Relaxed point defects in Pd8Sb3 (R-3c)

Each is one defect in a periodic cell, named by the atoms that it adds and removes. Nearby atoms may have rearranged, and its site needn't be the most stable one. Unless it was free, the lattice is the bulk crystal's, which may come from another functional.

One interstitial H atom (HPd32Sb12), relaxed in r2SCAN with the lattice free:
45
Lattice="-3.8369 -6.6501 0.0237 -7.6767 0.0016 0.0034 -15.3452 -8.818 -14.4725" pbc="T T T"
Sb -15.336 -8.827 -14.409
Sb -19.17 -11.037 -14.042
Pd -17.758 -13.405 -13.663
Pd -21.94 -11.088 -13.681
Pd -17.842 -8.631 -13.687
Pd -23.01 -13.254 -12.184
Pd -20.146 -12.744 -12.16
Pd -17.181 -11.01 -12.181
Pd -20.186 -9.336 -12.187
Pd -15.334 -8.803 -11.749
Sb -17.784 -13.228 -10.81
Sb -14.115 -11.122 -10.823
Sb -17.959 -8.711 -10.837
Pd -19.178 -11.022 -9.864
Pd -16.348 -10.503 -9.478
Pd -13.31 -8.81 -9.484
Pd -16.335 -7.063 -9.481
Pd -11.503 -6.571 -9.472
Pd -14.009 -11.201 -7.959
Pd -18.123 -8.767 -7.995
Pd -13.931 -6.41 -7.983
Sb -15.304 -8.779 -7.676
Sb -11.524 -11.024 -7.19
Sb -11.508 -6.579 -6.838
Pd -8.773 -6.628 -6.477
Pd -12.848 -4.155 -6.496
Pd -12.925 -8.954 -6.449
H -9.296 -9.331 -5.425
Pd -15.343 -8.759 -4.988
Pd -10.585 -8.276 -4.901
Pd -13.401 -6.583 -4.914
Pd -10.532 -4.897 -4.919
Pd -7.651 -4.431 -4.534
Sb -8.872 -6.701 -3.557
Sb -9.089 -2.222 -3.587
Sb -5.01 -4.417 -3.452
Pd -11.467 -6.694 -2.568
Pd -6.639 -6.212 -2.187
Pd -9.648 -4.453 -2.214
Pd -6.711 -2.747 -2.242
Pd -3.859 -2.251 -2.237
Pd -9.013 -6.854 -0.703
Pd -4.929 -4.4 -0.664
Pd -9.092 -2.057 -0.732
Sb -7.679 -4.445 -0.358
